Relaxed structures from a DFT study of As on Ga's site in InGaAs2 (P-4m2); In and Ga in alternate (001) planes (the real alloy is mostly random)

They can include metastable forms, forms that only their symmetry keeps from distorting, and reference structures, such as a clean host or a free molecule. Many lattices were held, and may come from another functional. Learned potentials proposed many of the starting structures, and made any amorphous part.

A supercell with the defect (109 As, 53 Ga and 54 In atoms, charge +2), relaxed in r2SCAN:
216
Lattice="12.459 -12.459 0 12.459 12.459 0 0 0 17.7673" pbc="T T T"
In 8.3 -8.299 0.001
In 8.312 -0.003 0.002
In 20.759 -0.003 0.002
In 8.312 4.16 0.001
As 12.459 -10.384 1.588
As 8.301 -6.224 1.607
As 12.444 -6.211 1.602
As 16.627 -6.21 1.602
As 4.169 -2.094 1.598
As 8.311 -2.077 1.607
As 12.459 -2.07 1.61
As 16.612 -2.069 1.61
As 20.76 -2.077 1.607
As 4.153 2.075 1.588
As 8.285 2.079 1.604
As 12.453 2.079 1.61
As 16.619 2.079 1.61
As 20.787 2.079 1.603
As 8.31 6.235 1.607
As 12.459 6.227 1.609
As 16.613 6.227 1.609
As 12.443 10.365 1.598
Ga 14.536 -6.194 2.894
Ga 14.535 10.344 2.889
Ga 10.366 -6.215 2.962
Ga 6.246 -2.096 2.961
Ga 10.385 -2.076 2.961
Ga 14.535 -2.083 2.954
Ga 18.686 -2.076 2.961
As 2.076 2.079 2.964
Ga 6.264 2.074 3.03
Ga 10.377 2.074 2.967
Ga 14.536 2.074 2.959
Ga 18.695 2.074 2.966
Ga 22.808 2.074 3.03
Ga 6.246 6.245 2.962
Ga 10.385 6.224 2.96
Ga 14.536 6.231 2.953
Ga 18.687 6.224 2.96
Ga 10.366 10.363 2.961
As 10.368 -8.292 4.322
As 14.535 -8.299 4.337
As 6.233 -4.16 4.315
As 14.535 -4.172 4.322
As 10.379 -4.149 4.316
As 18.692 -4.148 4.317
As 2.076 -0.004 4.331
As 6.246 -0.018 4.322
As 10.386 -0.001 4.313
As 14.535 -0.007 4.315
As 18.685 -0.002 4.314
As 22.826 -0.017 4.322
As 6.244 4.168 4.322
As 10.385 4.152 4.313
As 14.536 4.159 4.313
As 18.686 4.151 4.313
As 10.38 8.299 4.316
As 14.535 8.325 4.319
In 4.159 -4.156 5.92
In 8.305 -4.15 5.927
In 12.452 -4.141 5.922
In 16.618 -4.141 5.922
In 20.765 -4.15 5.927
In 8.329 0.001 5.938
In 12.462 0.006 5.924
In 16.608 0.006 5.924
In 20.742 0.001 5.938
In 8.329 4.158 5.938
In 12.463 4.154 5.923
In 16.609 4.154 5.923
In 20.742 4.157 5.938
In 12.453 8.303 5.92
In 12.403 -8.326 5.958
In 4.208 0.028 5.956
In 24.863 0.029 5.956
In 4.209 4.133 5.958
As 8.304 -6.223 7.533
As 12.47 -6.221 7.525
As 16.601 -6.222 7.524
As 4.142 -2.075 7.52
As 8.307 -2.076 7.534
As 12.46 -2.07 7.532
As 16.611 -2.07 7.532
As 20.764 -2.076 7.534
As 8.312 2.08 7.536
As 12.461 2.081 7.532
As 16.61 2.08 7.532
As 20.759 2.079 7.536
As 8.308 6.236 7.533
As 12.46 6.233 7.53
As 16.611 6.232 7.53
As 12.47 10.384 7.52
As 12.455 -10.379 7.568
As 4.156 2.08 7.568
Ga 10.379 -6.237 8.882
Ga 14.536 -6.232 8.892
Ga 2.076 -2.077 8.888
Ga 6.231 -2.074 8.88
Ga 10.385 -2.079 8.886
Ga 14.536 -2.077 8.884
Ga 18.686 -2.078 8.887
Ga 22.84 -2.074 8.88
Ga 2.076 2.075 8.915
Ga 6.252 2.075 8.905
Ga 10.39 2.075 8.889
Ga 14.535 2.075 8.885
Ga 18.681 2.074 8.889
Ga 22.819 2.075 8.905
Ga 6.233 6.222 8.882
Ga 10.385 6.228 8.886
Ga 14.536 6.226 8.882
Ga 18.685 6.227 8.886
As 10.377 -8.304 10.243
As 14.535 -8.303 10.248
As 6.229 -4.151 10.232
As 10.383 -4.156 10.234
As 14.536 -4.153 10.236
As 18.688 -4.156 10.234
As 2.076 -0.006 10.245
As 6.234 -0.005 10.242
As 10.385 -0.002 10.238
As 14.535 -0.001 10.236
As 18.686 -0.002 10.239
As 22.836 -0.005 10.242
As 6.235 4.155 10.242
As 10.385 4.153 10.238
As 14.535 4.153 10.235
As 18.686 4.153 10.237
As 10.383 8.308 10.232
As 14.535 8.305 10.233
In 8.299 -8.302 11.849
In 12.454 -8.298 11.846
In 16.617 -8.298 11.846
In 8.304 -4.151 11.845
In 12.457 -4.143 11.842
In 16.614 -4.143 11.842
In 4.158 -0.003 11.844
In 8.311 0.001 11.848
In 12.461 0.005 11.845
In 16.61 0.005 11.845
In 20.76 0.001 11.849
In 8.312 4.158 11.849
In 12.461 4.153 11.844
In 16.61 4.153 11.844
In 8.307 8.307 11.845
In 12.457 8.301 11.839
In 16.614 8.301 11.839
In 12.454 12.456 11.844
As 12.455 -10.38 13.443
As 12.455 -6.221 13.449
As 16.616 -6.221 13.449
As 4.156 -2.081 13.446
As 4.157 2.079 13.443
As 12.455 10.378 13.446
As 8.31 -6.228 13.457
As 8.302 -2.072 13.457
As 12.457 -2.07 13.453
As 16.613 -2.071 13.454
As 20.769 -2.072 13.457
As 8.305 2.079 13.456
As 12.458 2.079 13.454
As 16.613 2.079 13.454
As 20.766 2.079 13.456
As 8.302 6.231 13.458
As 12.457 6.229 13.451
As 16.614 6.229 13.451
Ga 10.385 -10.385 14.8
Ga 10.387 -6.231 14.809
Ga 14.535 -6.209 14.784
Ga 18.683 -6.23 14.809
Ga 6.223 -2.084 14.808
Ga 10.382 -2.077 14.804
Ga 14.535 -2.071 14.8
Ga 18.689 -2.077 14.804
Ga 2.077 2.073 14.774
Ga 6.227 2.074 14.8
Ga 10.383 2.073 14.806
Ga 14.535 2.073 14.804
Ga 18.688 2.073 14.806
Ga 10.382 6.222 14.802
Ga 14.536 6.217 14.798
Ga 18.689 6.222 14.802
Ga 10.389 10.375 14.808
Ga 14.535 10.354 14.782
As 14.536 -8.304 16.122
As 2.076 -0.009 16.12
As 10.382 -8.32 16.169
As 6.233 -4.159 16.156
As 10.379 -4.154 16.157
As 18.692 -4.153 16.157
As 14.535 -4.149 16.155
As 6.231 0.009 16.169
As 10.383 -0.002 16.16
As 14.535 0 16.158
As 18.688 -0.002 16.16
As 22.84 0.009 16.169
As 6.23 4.139 16.169
As 10.382 4.149 16.16
As 14.535 4.148 16.158
As 18.688 4.149 16.16
As 10.378 8.3 16.156
As 14.535 8.296 16.153
In 12.486 -8.247 17.734
In 16.585 -8.248 17.735
In 4.126 -0.057 17.733
In 12.457 8.282 17.749
In 16.614 8.282 17.75
In 12.486 12.402 17.733
In 8.306 -4.151 17.763
In 12.457 -4.127 17.752
In 16.613 -4.126 17.752
In 12.461 0.007 17.765
In 16.61 0.007 17.765
In 12.461 4.15 17.764
In 16.61 4.149 17.764
In 8.306 8.308 17.763
